Relaxed point defects in CdGa4As4S (R3m)

Each is one defect in a periodic cell, named by the atoms that it adds and removes. Nearby atoms may have rearranged, and its site needn't be the most stable one. Unless it was free, the lattice is the bulk crystal's, which may come from another functional.

One Ga vacancy (As28Cd7Ga27S7, charge -3), relaxed in r2SCAN+rVV10:
69
Lattice="-8.0071 -6.9344 0 2.0018 -10.4015 0 0 -2.3115 16.5277" pbc="T T T"
As -6.017 -17.324 2.478
As -4.005 -13.869 2.488
As -6.017 -10.389 2.485
As -2.02 -10.398 2.485
As -4.012 -6.927 2.479
As -0.017 -6.934 2.482
As -2.004 -3.461 2.484
Ga -6.005 -15.019 3.315
Ga -4.012 -11.565 3.316
Ga 0.002 -11.554 3.308
Ga -6.005 -8.088 3.307
Ga -2.002 -8.093 3.313
Ga -3.994 -4.624 3.314
Ga 0.01 -4.632 3.315
As -6.015 -15.019 5.781
As -4.014 -11.554 5.781
As -0.01 -11.545 5.773
As -6.014 -8.074 5.772
As -2.01 -8.085 5.778
As -4.013 -4.619 5.779
As -0.004 -4.619 5.778
Ga -4.003 -16.177 6.63
Ga -6.002 -12.717 6.63
Ga -1.999 -12.714 6.611
Ga -4.005 -9.245 6.605
Ga 0.002 -9.243 6.629
Ga -1.996 -5.778 6.612
Ga 0.004 -2.308 6.601
As 0 -2.305 9.043
As -4.035 -16.165 9.072
As -6.004 -12.736 9.072
As -2.009 -12.711 9.053
As -4.012 -9.243 9.053
As 0.012 -9.232 9.07
As -2.006 -5.783 9.053
Ga -6.005 -10.425 9.873
Ga -1.983 -10.399 9.875
Ga -4.018 -6.924 9.876
Ga -1.992 -3.471 9.87
Ga -6.005 -17.361 9.985
Ga -3.979 -13.865 9.991
Ga -0.005 -6.93 9.978
As -5.993 -10.422 12.316
As -1.99 -10.375 12.319
As -4.037 -6.919 12.32
As -1.995 -3.464 12.314
As -6.004 -17.061 12.389
As -4.231 -13.994 12.399
As 0.215 -7.068 12.388
Ga -2.085 -14.949 12.987
Ga -3.955 -11.669 12.982
Ga 0.124 -11.512 12.978
Ga -6.118 -8.069 12.982
Ga -1.926 -8.005 12.984
Ga 0.002 -4.742 12.986
S -6 -15.024 15.262
S -2 -15.03 15.343
S -4.02 -11.554 15.338
S -0.014 -11.544 15.337
S -6.002 -8.071 15.338
S -1.993 -8.095 15.339
S 0.017 -4.615 15.341
Cd -4.099 -16.114 16.394
Cd -6.005 -12.837 16.393
Cd -2.013 -12.712 16.392
Cd -4.004 -9.243 16.386
Cd 0.108 -9.187 16.388
Cd -1.987 -5.78 16.391
Cd -0.002 -2.296 16.385

One Ga vacancy (As28Cd7Ga27S7, charge -2, atomic moments summing to 0.6 μB), relaxed in r2SCAN+rVV10:
69
Lattice="-8.0071 -6.9344 0 2.0018 -10.4015 0 0 -2.3115 16.5277" pbc="T T T"
As -6.019 -17.324 2.483
As -4.006 -13.87 2.492
As -6.02 -10.394 2.482
As -2.023 -10.399 2.492
As -4.012 -6.93 2.486
As -0.016 -6.929 2.486
As -2.002 -3.46 2.489
Ga -6.007 -15.018 3.31
Ga -4.018 -11.567 3.313
Ga -0.002 -11.554 3.307
Ga -6.007 -8.092 3.295
Ga -2 -8.093 3.309
Ga -3.992 -4.624 3.304
Ga 0.009 -4.63 3.317
As -6.017 -15.018 5.774
As -4.017 -11.554 5.778
As -0.012 -11.547 5.772
As -6.013 -8.081 5.76
As -2.012 -8.083 5.775
As -4.012 -4.618 5.766
As -0.005 -4.615 5.78
Ga -4.001 -16.18 6.591
Ga -6.005 -12.716 6.616
Ga -2.005 -12.717 6.595
Ga -4.005 -9.246 6.596
Ga -0.001 -9.244 6.609
Ga -1.998 -5.775 6.598
Ga 0.004 -2.303 6.594
As -4.022 -16.168 9.037
As -2.015 -12.706 9.047
As -2.012 -5.772 9.046
As -0.003 -2.303 9.048
As -6.018 -12.734 9.062
As -4.011 -9.24 9.052
As -0.002 -9.225 9.056
Ga -6.001 -17.333 9.921
Ga -3.995 -13.875 9.94
Ga -6.005 -10.422 9.867
Ga -1.989 -10.4 9.873
Ga -4.015 -6.922 9.87
Ga -2.003 -3.461 9.868
Ga -0.022 -6.924 9.966
As -5.971 -17.111 12.345
As 0.026 -13.827 12.317
As -6.028 -10.414 12.314
As -2.024 -10.397 12.321
As -3.993 -6.913 12.319
As -4.201 -14.019 12.361
As 0.233 -7.091 12.372
Ga -2.063 -14.951 13.023
Ga -4.024 -11.662 13.038
Ga 0.078 -11.467 13.042
Ga -6.054 -8.046 13.035
Ga -1.915 -8.017 13.019
Ga -0.02 -4.754 13.022
S -5.983 -15.037 15.219
S -1.996 -15.027 15.353
S -4.03 -11.566 15.359
S -0.005 -11.53 15.363
S -5.993 -8.069 15.36
S -1.984 -8.103 15.353
S 0.016 -4.628 15.354
Cd -4.104 -16.103 16.412
Cd -6.013 -12.87 16.403
Cd -2.008 -12.712 16.411
Cd -8.001 -9.244 16.401
Cd -3.994 -9.245 16.407
Cd 0.133 -9.162 16.406
Cd -1.99 -5.788 16.41

One interstitial S atom (As28Cd7Ga28S8, charge -2), relaxed in r2SCAN+rVV10:
71
Lattice="-8.0071 -6.9344 0 2.0018 -10.4015 0 0 -2.3115 16.5277" pbc="T T T"
S -3.999 -4.617 0.646
As -5.989 -17.271 2.569
As -4.166 -13.774 2.606
As -6.01 -10.394 2.565
As -1.975 -10.448 2.567
As -4.026 -7.097 2.609
As -0.084 -6.935 2.566
As -1.858 -3.381 2.611
Ga -4.004 -4.62 2.992
Ga -6.073 -14.969 3.393
Ga -4.012 -11.525 3.382
Ga 0.081 -11.533 3.389
Ga -2.03 -8.166 3.39
Ga -6.03 -8.112 3.392
Ga 0.032 -4.629 3.386
As -4.015 -4.614 5.64
As -6.031 -15.037 5.837
As -4 -11.521 5.825
As -0.01 -11.53 5.831
As -6.029 -8.087 5.836
As -1.995 -8.084 5.835
As 0.003 -4.63 5.83
Ga -1.998 -12.76 6.549
Ga -3.96 -16.154 6.562
Ga -5.987 -12.717 6.575
Ga -3.998 -9.227 6.62
Ga -0.006 -9.244 6.646
Ga -2.043 -5.75 6.562
Ga -0.006 -2.311 6.601
As -3.994 -16.184 9.022
As -5.995 -12.717 9.007
As -1.998 -12.739 9.005
As -2.016 -5.773 9.023
As 0.009 -2.306 9.039
As -3.998 -9.237 9.066
As -0.015 -9.239 9.071
Ga -6 -17.327 9.822
Ga -3.997 -13.879 9.813
Ga -5.988 -10.423 9.816
Ga -1.997 -10.446 9.824
Ga 0.013 -6.914 9.813
Ga -1.975 -3.47 9.823
Ga -3.992 -6.933 9.884
As -4.012 -13.873 12.245
As -5.997 -10.421 12.247
As 0.015 -6.924 12.243
As -6.024 -17.323 12.258
As -1.999 -10.448 12.257
As -4 -6.933 12.326
As -1.975 -3.459 12.258
Ga -1.982 -14.977 13.04
Ga -6.042 -8.122 13.032
Ga -1.946 -8.138 13.014
Ga -5.995 -15.025 13.056
Ga -3.996 -11.582 13.058
Ga 0.018 -11.57 13.097
Ga 0.025 -4.632 13.055
S -6.196 -8.186 15.248
S -1.83 -8.203 15.234
S -5.992 -14.99 15.347
S -1.985 -14.8 15.253
S -4.044 -11.555 15.348
S 0.02 -4.651 15.345
S 0.002 -11.553 15.388
Cd -4.035 -16.145 16.435
Cd -4.021 -9.288 16.445
Cd -1.953 -5.762 16.441
Cd -6.008 -12.714 16.515
Cd -2.026 -12.629 16.513
Cd 0.062 -9.252 16.507
Cd -0.049 -2.367 16.512

One interstitial S atom (As28Cd7Ga28S8, charge -1, atomic moments summing to 0.6 μB), relaxed in r2SCAN+rVV10:
71
Lattice="-8.0071 -6.9344 0 2.0018 -10.4015 0 0 -2.3115 16.5277" pbc="T T T"
S -4.23 -4.386 0.858
As -5.96 -17.36 2.519
As -1.913 -10.479 2.512
As -5.947 -10.43 2.538
As -3.964 -7.097 2.599
As -0.041 -6.972 2.558
As -1.804 -3.485 2.625
As -4.091 -13.868 2.699
Ga -3.909 -4.694 3.225
Ga -6.071 -15.087 3.348
Ga -3.933 -11.541 3.331
Ga 0.105 -11.606 3.358
Ga -1.98 -8.208 3.382
Ga -5.976 -8.143 3.37
Ga 0.123 -4.678 3.396
As -6.003 -15.073 5.803
As -3.972 -11.571 5.789
As 0.026 -11.569 5.804
As -5.996 -8.117 5.811
As -1.973 -8.125 5.823
As 0.042 -4.67 5.83
As -3.973 -4.648 5.751
Ga -3.956 -16.199 6.569
Ga -5.955 -12.76 6.571
Ga -1.965 -12.757 6.568
Ga -3.977 -9.273 6.6
Ga 0.019 -9.282 6.629
Ga -1.986 -5.804 6.583
Ga 0.028 -2.346 6.584
As -3.995 -16.187 9.024
As -5.995 -12.732 9.007
As -1.992 -12.724 9.022
As -3.997 -9.25 9.047
As -1.999 -5.783 9.032
As 0.022 -2.31 9.022
As -0.008 -9.25 9.06
Ga -5.997 -17.335 9.816
Ga -3.994 -13.877 9.812
Ga -5.986 -10.433 9.81
Ga -1.995 -10.426 9.844
Ga 0.014 -6.936 9.825
Ga -1.966 -3.467 9.808
Ga -3.989 -6.941 9.855
As -4.026 -13.843 12.249
As -6.016 -10.413 12.245
As -1.979 -3.438 12.242
As -6.032 -17.31 12.253
As -2.018 -10.401 12.288
As -4.014 -6.912 12.295
As -0.009 -6.924 12.266
Ga -6.004 -15.012 13.047
Ga -1.99 -14.958 12.994
Ga -6.04 -8.106 12.994
Ga -4.014 -11.551 13.076
Ga 0.001 -11.546 13.072
Ga -1.995 -8.09 13.066
Ga 0.002 -4.622 13.056
S -2.016 -14.813 15.218
S -6.18 -8.127 15.23
S -1.985 -8.076 15.333
S -6.112 -14.927 15.353
S -4.055 -11.466 15.368
S -0.021 -11.504 15.368
S -0.038 -4.619 15.351
Cd -4.148 -16.08 16.287
Cd 1.939 -12.722 16.461
Cd -6.026 -12.625 16.492
Cd -2.051 -12.621 16.455
Cd -0.057 -9.219 16.505
Cd -4.095 -9.14 16.487
Cd -2.037 -5.703 16.492

One interstitial As atom (As29Cd7Ga28S7, charge +1), loosely relaxed in r2SCAN+rVV10:
71
Lattice="-8.0071 -6.9344 0 2.0018 -10.4015 0 0 -2.3115 16.5277" pbc="T T T"
As 0.985 -9.993 2.036
As -6.662 -6.331 2.112
As -3.928 -13.879 2.486
As -2.115 -10.488 2.539
As -6.056 -10.329 2.519
As -3.713 -6.978 2.513
As 0.017 -6.831 2.491
As -1.975 -3.451 2.493
Ga -1.804 -8.19 3.344
Ga -3.894 -4.665 3.321
Ga -6.023 -14.858 3.386
Ga -0.124 -11.636 3.422
Ga -4.11 -11.533 3.387
Ga 0 -4.557 3.368
Ga -5.689 -8.098 3.467
As -5.977 -15.068 5.798
As -4 -11.582 5.818
As 0.034 -11.575 5.824
As -5.96 -8.103 5.85
As -1.954 -8.124 5.782
As -3.964 -4.635 5.767
As 0.024 -4.643 5.799
Ga -3.935 -16.188 6.594
Ga -5.983 -12.748 6.609
Ga -1.971 -12.741 6.585
Ga -3.946 -9.275 6.607
Ga 0.03 -9.271 6.617
Ga -1.967 -5.812 6.576
Ga 0.04 -2.349 6.608
As -3.975 -16.167 9.035
As -5.994 -12.732 9.048
As -1.99 -12.723 9.032
As -3.983 -9.251 9.037
As -1.981 -5.782 9.019
As 0.028 -2.309 9.047
As 0.022 -9.252 9.051
Ga -5.964 -17.332 9.826
Ga -5.974 -10.422 9.829
Ga -1.984 -10.413 9.816
Ga -3.967 -6.937 9.814
Ga 0.016 -6.948 9.837
Ga -1.972 -3.479 9.818
Ga -3.977 -13.871 9.852
As -5.992 -17.316 12.27
As -3.994 -13.855 12.302
As -5.993 -10.39 12.278
As -2.017 -10.38 12.252
As -3.968 -6.904 12.257
As 0.007 -6.928 12.285
As -1.992 -3.456 12.267
Ga -0.011 -11.53 12.976
Ga -5.959 -8.065 12.992
Ga 0.019 -4.621 13.039
Ga -5.987 -15.017 13.067
Ga -1.978 -15.01 13.06
Ga -3.987 -11.548 13.066
Ga -1.983 -8.084 13.06
S -0.097 -11.486 15.258
S -5.943 -8.052 15.282
S 0.013 -4.655 15.346
S -6.004 -15 15.374
S -1.989 -14.997 15.362
S -3.993 -11.541 15.367
S -2.011 -8.068 15.359
Cd 1.964 -12.669 16.054
Cd -3.999 -16.159 16.409
Cd -0.002 -9.224 16.426
Cd -2.011 -5.766 16.438
Cd -5.971 -12.687 16.463
Cd -1.998 -12.699 16.479
Cd -4 -9.245 16.462

One interstitial As atom (As29Cd7Ga28S7, charge +3), relaxed in r2SCAN+rVV10:
71
Lattice="-8.0071 -6.9344 0 2.0018 -10.4015 0 0 -2.3115 16.5277" pbc="T T T"
As -5.962 -10.619 2.378
As -0.274 -6.857 2.398
As -1.816 -3.312 2.376
As -5.994 -17.28 2.458
As -3.997 -13.917 2.462
As -2.018 -10.43 2.47
As -4.018 -6.889 2.488
Ga -6.33 -14.838 3.28
Ga -5.995 -8.415 3.279
Ga 0.005 -4.616 3.341
Ga -3.676 -4.475 3.282
Ga -3.94 -11.599 3.405
Ga -0.014 -11.492 3.402
Ga -2.069 -8.176 3.399
As -4.068 -16.139 3.816
As -6.045 -15.005 5.783
As -0.014 -11.558 5.811
As -4.012 -11.548 5.812
As -6.021 -8.116 5.757
As -2.012 -8.092 5.807
As -3.991 -4.597 5.759
As -0.006 -4.611 5.765
Ga -6.011 -12.682 6.608
Ga -2.011 -12.698 6.626
Ga -0.026 -9.27 6.62
Ga -3.988 -9.244 6.622
Ga -1.975 -5.788 6.592
Ga -0.021 -2.324 6.607
Ga -4.001 -16.182 6.676
As -6.014 -12.724 9.04
As -4.015 -9.242 9.047
As 0.002 -9.235 9.049
As -2.003 -5.772 9.027
As 0.003 -2.312 9.037
As -4.007 -16.176 9.086
As -2.003 -12.723 9.055
Ga -6.012 -17.351 9.84
Ga -5.998 -10.415 9.826
Ga -1.995 -10.408 9.824
Ga -3.98 -6.938 9.832
Ga 0.003 -6.936 9.847
Ga -1.989 -3.477 9.839
Ga -4.001 -13.858 9.858
As -6.012 -17.338 12.283
As -4.007 -13.861 12.304
As -5.996 -10.411 12.27
As -1.992 -10.398 12.275
As -3.997 -6.926 12.274
As -0.003 -6.934 12.297
As -2 -3.471 12.288
Ga -5.995 -15.037 13.048
Ga -1.995 -15.029 13.049
Ga -5.99 -8.101 12.994
Ga -2.001 -8.096 13.045
Ga 0.019 -4.623 13.043
Ga -3.979 -11.551 13.051
Ga 0.011 -11.57 13.051
S -5.987 -8.098 15.306
S -6.004 -15.051 15.361
S -2.022 -15.02 15.363
S -0.002 -11.574 15.365
S -3.979 -11.539 15.363
S -2.026 -8.082 15.353
S 0.024 -4.595 15.353
Cd -5.985 -12.721 16.312
Cd -0.02 -9.252 16.335
Cd -7.971 -9.21 16.35
Cd -1.992 -5.762 16.314
Cd -4.003 -16.226 16.355
Cd -2 -12.721 16.404
Cd -4.022 -9.236 16.387

One interstitial As atom (As29Cd7Ga28S7, charge -1), loosely relaxed in r2SCAN+rVV10:
71
Lattice="-8.0071 -6.9344 0 2.0018 -10.4015 0 0 -2.3115 16.5277" pbc="T T T"
Cd -1.968 -3.757 0.03
Cd -5.468 -10.683 0.161
As -6.039 -17.33 2.539
As -4.042 -13.873 2.531
As -2.024 -10.44 2.491
As -4.059 -6.965 2.47
As -0.052 -6.946 2.521
As -6.027 -10.458 2.639
As -2.054 -3.516 2.586
Ga -6.038 -15.032 3.334
Ga -0.026 -11.581 3.319
Ga -6.028 -8.109 3.319
Ga -2.049 -8.128 3.28
Ga -4.048 -4.677 3.322
Ga -4.008 -11.592 3.382
Ga -0.043 -4.671 3.374
As -2.072 -8.09 5.747
As -6.079 -15.002 5.787
As -4.051 -11.554 5.812
As -0.047 -11.559 5.775
As -6.069 -8.082 5.775
As -4.079 -4.628 5.773
As -0.058 -4.629 5.813
Ga -4.071 -16.176 6.576
Ga -6.052 -12.709 6.623
Ga -2.051 -12.718 6.567
Ga -4.06 -9.238 6.582
Ga -0.066 -9.246 6.571
Ga -2.063 -5.79 6.574
Ga -0.04 -2.314 6.588
As -4.082 -16.16 9.019
As -2.108 -12.686 8.996
As -4.092 -9.225 9.028
As -0.081 -9.218 9.022
As -2.08 -5.759 9.018
As -0.06 -2.3 9.032
As -6.081 -12.687 9.072
Ga -6.075 -17.323 9.812
Ga -2.077 -10.382 9.816
Ga -4.068 -6.917 9.817
Ga -2.104 -3.427 9.757
Ga -4.073 -13.862 9.853
Ga -6.063 -10.382 9.917
Ga -0.074 -6.918 9.859
As -6.086 -17.3 12.249
As -0.162 -13.796 12.166
As -4.097 -13.851 12.305
As -2.111 -10.383 12.254
As -4.082 -6.909 12.25
As -0.108 -6.897 12.309
As -6.104 -10.402 12.372
Ga -0.079 -11.508 13.024
Ga -0.213 -4.56 13.041
Ga -6.095 -14.998 13.065
Ga -2.076 -15.011 13.058
Ga -6.078 -8.055 13.062
Ga -2.091 -8.09 13.059
Ga -4.058 -11.571 13.166
S -1.95 -15.078 15.347
S 0.083 -11.285 15.3
S -2.264 -8.221 15.342
S -5.933 -7.807 15.327
As -0.696 -4.229 15.349
S -6.12 -15.022 15.364
S -3.537 -11.741 15.385
S -6.463 -11.094 15.561
Cd -4.305 -9.506 16.414
Cd -5.91 -19.267 16.517
Cd -4.016 -15.978 16.481
Cd -1.492 -12.853 16.46
Cd -0.189 -9.067 16.478

One interstitial As atom (As29Cd7Ga28S7, charge -3), loosely relaxed in r2SCAN+rVV10:
71
Lattice="-8.0071 -6.9344 0 2.0018 -10.4015 0 0 -2.3115 16.5277" pbc="T T T"
Cd -0.024 -6.935 0.024
Cd -6.23 -10.39 0.081
Cd -2.682 -3.878 0.098
Cd -0.062 -0.151 0.064
As -0.944 -2.869 1.689
Ga -4.03 -4.607 2.176
As -1.922 -10.415 2.544
As -4.052 -7.046 2.512
As -5.985 -17.187 2.65
As -4.136 -13.794 2.558
As -0.07 -6.878 2.594
As -5.899 -10.436 2.661
Ga 0.061 -11.632 3.282
Ga -2.022 -8.089 3.344
Ga -0.077 -4.546 3.327
Ga -6.045 -14.922 3.437
Ga -3.88 -11.527 3.385
Ga -6.028 -8.101 3.356
As -2.494 -3.713 3.788
As -3.909 -11.561 5.844
As 0.051 -11.488 5.806
As -5.978 -8.075 5.824
As -1.967 -8.048 5.819
As -3.991 -4.625 5.793
As 0.066 -4.62 5.832
As -5.992 -14.989 5.888
Ga -3.964 -16.161 6.622
Ga -1.898 -12.752 6.612
Ga -5.933 -12.672 6.636
Ga -3.95 -9.239 6.583
Ga -1.991 -5.726 6.628
Ga 0.033 -2.299 6.595
Ga 0.03 -9.228 6.657
As -3.997 -16.178 9.084
As -5.972 -12.685 9.081
As -1.973 -12.702 9.066
As -3.976 -9.227 9.051
As 0.007 -9.217 9.11
As -1.976 -5.757 9.089
As 0.024 -2.282 9.057
Ga -5.987 -17.324 9.901
Ga -3.973 -13.862 9.855
Ga -5.97 -10.374 9.864
Ga -1.982 -10.413 9.876
Ga -3.976 -6.927 9.874
Ga 0.035 -6.91 9.883
Ga -1.964 -3.442 9.874
As -4.006 -13.875 12.286
As -5.961 -10.373 12.305
As -1.992 -10.427 12.316
As -3.987 -6.935 12.325
As 0.024 -6.914 12.312
As -1.972 -3.459 12.308
As -6.003 -17.339 12.355
Ga -5.999 -15.024 13.123
Ga -1.982 -15.007 13.06
Ga -3.991 -11.587 13.114
Ga -1.96 -8.114 13.067
Ga 0.064 -4.597 13.096
Ga 0.016 -11.573 13.152
Ga -5.984 -8.088 13.154
S -2.139 -14.964 15.303
S -2.037 -8.282 15.314
S -0.134 -4.672 15.306
S -6.084 -14.997 15.399
S -4.12 -11.695 15.384
S -0.009 -11.577 15.442
S -6.082 -8.136 15.428
Cd -4.1 -16.18 16.509
Cd -2.044 -12.722 16.502
Cd -4.075 -9.404 16.467

One interstitial As atom (As29Cd7Ga28S7, charge +2, atomic moments summing to 0.6 μB), loosely relaxed in r2SCAN+rVV10:
71
Lattice="-8.0071 -6.9344 0 2.0018 -10.4015 0 0 -2.3115 16.5277" pbc="T T T"
As -6.036 -17.308 2.41
As -3.931 -13.86 2.411
As -5.966 -10.614 2.411
As -0.261 -6.868 2.41
As -1.789 -3.317 2.412
As -2.012 -10.453 2.499
As -3.975 -6.913 2.489
Ga -5.985 -8.414 3.314
Ga -3.664 -4.475 3.303
As -4.122 -16.12 3.431
Ga -6.336 -14.804 3.355
Ga -3.954 -11.593 3.429
Ga -0.021 -11.495 3.439
Ga -2.044 -8.189 3.405
Ga 0.012 -4.627 3.367
As -6.095 -14.98 5.815
As -4.015 -11.568 5.841
As -0.008 -11.537 5.847
As -6.027 -8.135 5.766
As -2.033 -8.094 5.818
As -3.967 -4.586 5.758
As -0.011 -4.617 5.792
Ga -4.015 -16.169 6.489
Ga -6.025 -12.691 6.64
Ga -1.996 -12.711 6.633
Ga -4.011 -9.257 6.626
Ga -0.043 -9.24 6.649
Ga -1.991 -5.783 6.605
Ga -0.01 -2.324 6.618
As -4.01 -16.177 8.967
As -2.006 -5.778 9.041
As -6.016 -12.713 9.067
As -2.006 -12.717 9.064
As -4.015 -9.245 9.055
As -0.008 -9.24 9.075
As 0.002 -2.311 9.051
Ga -5.987 -17.335 9.817
Ga -4.001 -13.89 9.825
Ga -5.998 -10.407 9.847
Ga -2.002 -10.407 9.845
Ga -4.011 -6.928 9.808
Ga -1.991 -3.477 9.837
Ga 0 -6.936 9.858
As -5.998 -17.335 12.27
As -4.006 -13.876 12.281
As -5.992 -10.406 12.29
As -2.001 -10.399 12.292
As -4.008 -6.92 12.259
As -0.005 -6.933 12.305
As -1.998 -3.47 12.287
Ga -5.995 -15.038 13.048
Ga 0.016 -11.563 13.041
Ga -5.986 -8.097 13.022
Ga -2.009 -8.089 13.044
Ga 0.02 -4.623 13.049
Ga -1.992 -15.026 13.05
Ga -3.982 -11.571 13.055
S -5.969 -8.102 15.329
S -2.026 -8.072 15.349
S -6.013 -15.05 15.356
S -1.996 -15.013 15.36
S -3.98 -11.559 15.367
S -0.008 -11.568 15.353
S 0.03 -4.61 15.353
Cd -3.996 -16.206 16.333
Cd -7.979 -9.215 16.332
Cd -5.985 -12.728 16.352
Cd -1.993 -12.719 16.436
Cd -3.996 -9.255 16.419
Cd -0.026 -9.252 16.351
Cd -1.982 -5.764 16.358

One interstitial As atom (As29Cd7Ga28S7, charge -2, atomic moments summing to 0.5 μB), relaxed in r2SCAN+rVV10:
71
Lattice="-8.0071 -6.9344 0 2.0018 -10.4015 0 0 -2.3115 16.5277" pbc="T T T"
Cd -0.055 -6.952 0.007
Cd -0.058 -0.147 0.034
Cd -6.235 -10.382 0.062
Cd -2.675 -3.867 0.094
As -0.997 -2.885 1.73
Ga -4.013 -4.63 2.35
As -4.021 -7.062 2.439
As -4.104 -13.777 2.488
As -1.917 -10.405 2.545
As -5.978 -17.22 2.624
As -5.919 -10.438 2.642
As -0.028 -6.889 2.579
Ga 0.04 -11.63 3.33
Ga -6.012 -8.096 3.339
Ga -1.983 -8.082 3.349
Ga -0.076 -4.575 3.345
Ga -5.996 -14.946 3.395
Ga -3.88 -11.519 3.38
As -2.511 -3.739 3.915
As -5.971 -14.971 5.849
As -3.897 -11.549 5.836
As 0.059 -11.469 5.829
As -5.963 -8.067 5.803
As -1.965 -8.029 5.816
As 0.084 -4.611 5.843
As -3.985 -4.611 5.879
Ga -3.975 -16.169 6.623
Ga -5.912 -12.665 6.636
Ga -1.895 -12.722 6.648
Ga -3.942 -9.227 6.584
Ga 0.045 -9.195 6.64
Ga 0.05 -2.286 6.598
Ga -1.968 -5.719 6.652
As -3.996 -16.177 9.079
As -5.966 -12.687 9.081
As -1.968 -12.686 9.09
As -3.977 -9.224 9.05
As 0.017 -9.209 9.094
As -1.967 -5.759 9.104
As 0.028 -2.283 9.059
Ga -5.987 -17.324 9.893
Ga -3.967 -13.863 9.851
Ga -5.969 -10.376 9.866
Ga -1.975 -10.392 9.877
Ga -3.975 -6.926 9.87
Ga 0.044 -6.911 9.886
Ga -1.96 -3.444 9.877
As -6.009 -17.338 12.347
As -4.005 -13.879 12.284
As -5.973 -10.38 12.311
As -1.993 -10.41 12.318
As -3.999 -6.935 12.322
As 0.016 -6.912 12.312
As -1.979 -3.46 12.315
Ga -6.005 -15.022 13.102
Ga -1.986 -15.018 13.064
Ga -3.99 -11.587 13.089
Ga 0.008 -11.57 13.139
Ga -5.994 -8.09 13.14
Ga -1.973 -8.1 13.067
Ga 0.05 -4.603 13.106
S -2.161 -14.999 15.324
S -2.07 -8.266 15.327
S -0.171 -4.688 15.325
S -6.139 -14.984 15.379
S -4.113 -11.737 15.364
S -0.016 -11.583 15.432
S -6.075 -8.128 15.425
Cd -4.182 -16.163 16.45
Cd -4.092 -9.452 16.398
Cd -2.032 -12.741 16.501

One interstitial Cd atom (As28Cd8Ga28S7, charge +2), relaxed in r2SCAN+rVV10:
71
Lattice="-8.0071 -6.9344 0 2.0018 -10.4015 0 0 -2.3115 16.5277" pbc="T T T"
Cd -6 -5.778 1.436
As -6.052 -10.4 2.488
As -1.998 -10.392 2.466
As 0.009 -6.898 2.497
As -2.002 -3.497 2.49
As -4.006 -13.793 2.575
As 1.925 -10.419 2.571
As -3.951 -6.99 2.581
Ga -6.054 -14.982 3.411
Ga -0.115 -11.653 3.361
Ga -4.014 -11.402 3.351
Ga -6.012 -8.16 3.406
Ga -1.854 -8.154 3.367
Ga -3.943 -4.615 3.41
Ga -0.002 -4.623 3.362
As -6.015 -15.016 5.827
As -4.013 -11.553 5.779
As -0.005 -11.548 5.785
As -6.02 -8.088 5.823
As -2.012 -8.082 5.789
As -4.009 -4.616 5.827
As -0.011 -4.616 5.789
Ga -4.001 -16.183 6.607
Ga -6.01 -12.702 6.59
Ga -1.999 -12.705 6.591
Ga -4.001 -9.25 6.591
Ga -0.004 -9.245 6.597
Ga -1.99 -5.778 6.594
Ga -0.006 -2.318 6.598
As -4.008 -16.18 9.044
As -6.008 -12.708 9.031
As -2.006 -12.708 9.032
As -4.005 -9.243 9.034
As -0.009 -9.246 9.036
As -2.001 -5.779 9.034
As -0.006 -2.309 9.037
Ga -6.005 -17.34 9.819
Ga -3.997 -13.87 9.817
Ga -5.998 -10.404 9.819
Ga -1.999 -10.406 9.826
Ga -3.992 -6.936 9.82
Ga 0.009 -6.94 9.819
Ga -1.996 -3.474 9.817
As -6.009 -17.328 12.277
As -4.004 -13.868 12.273
As -6.005 -10.41 12.276
As -2.001 -10.402 12.279
As -3.994 -6.933 12.277
As -0.001 -6.934 12.273
As -2.004 -3.467 12.272
Ga -5.994 -15.022 13.044
Ga -1.993 -15.027 13.038
Ga -3.988 -11.566 13.039
Ga 0.011 -11.565 13.038
Ga -5.994 -8.098 12.987
Ga -1.985 -8.101 13.044
Ga 0.002 -4.631 13.039
S -1.964 -15.011 15.349
S -4.016 -11.603 15.349
S -0.033 -11.524 15.348
S -6.001 -8.087 15.341
S -0.016 -4.655 15.349
S -6.036 -14.995 15.354
S -1.967 -8.08 15.355
Cd -4.005 -16.02 16.376
Cd 1.865 -12.785 16.373
Cd -6.023 -12.7 16.441
Cd -1.999 -12.714 16.412
Cd -3.86 -9.338 16.386
Cd 0.014 -9.242 16.447
Cd -2.009 -5.794 16.442
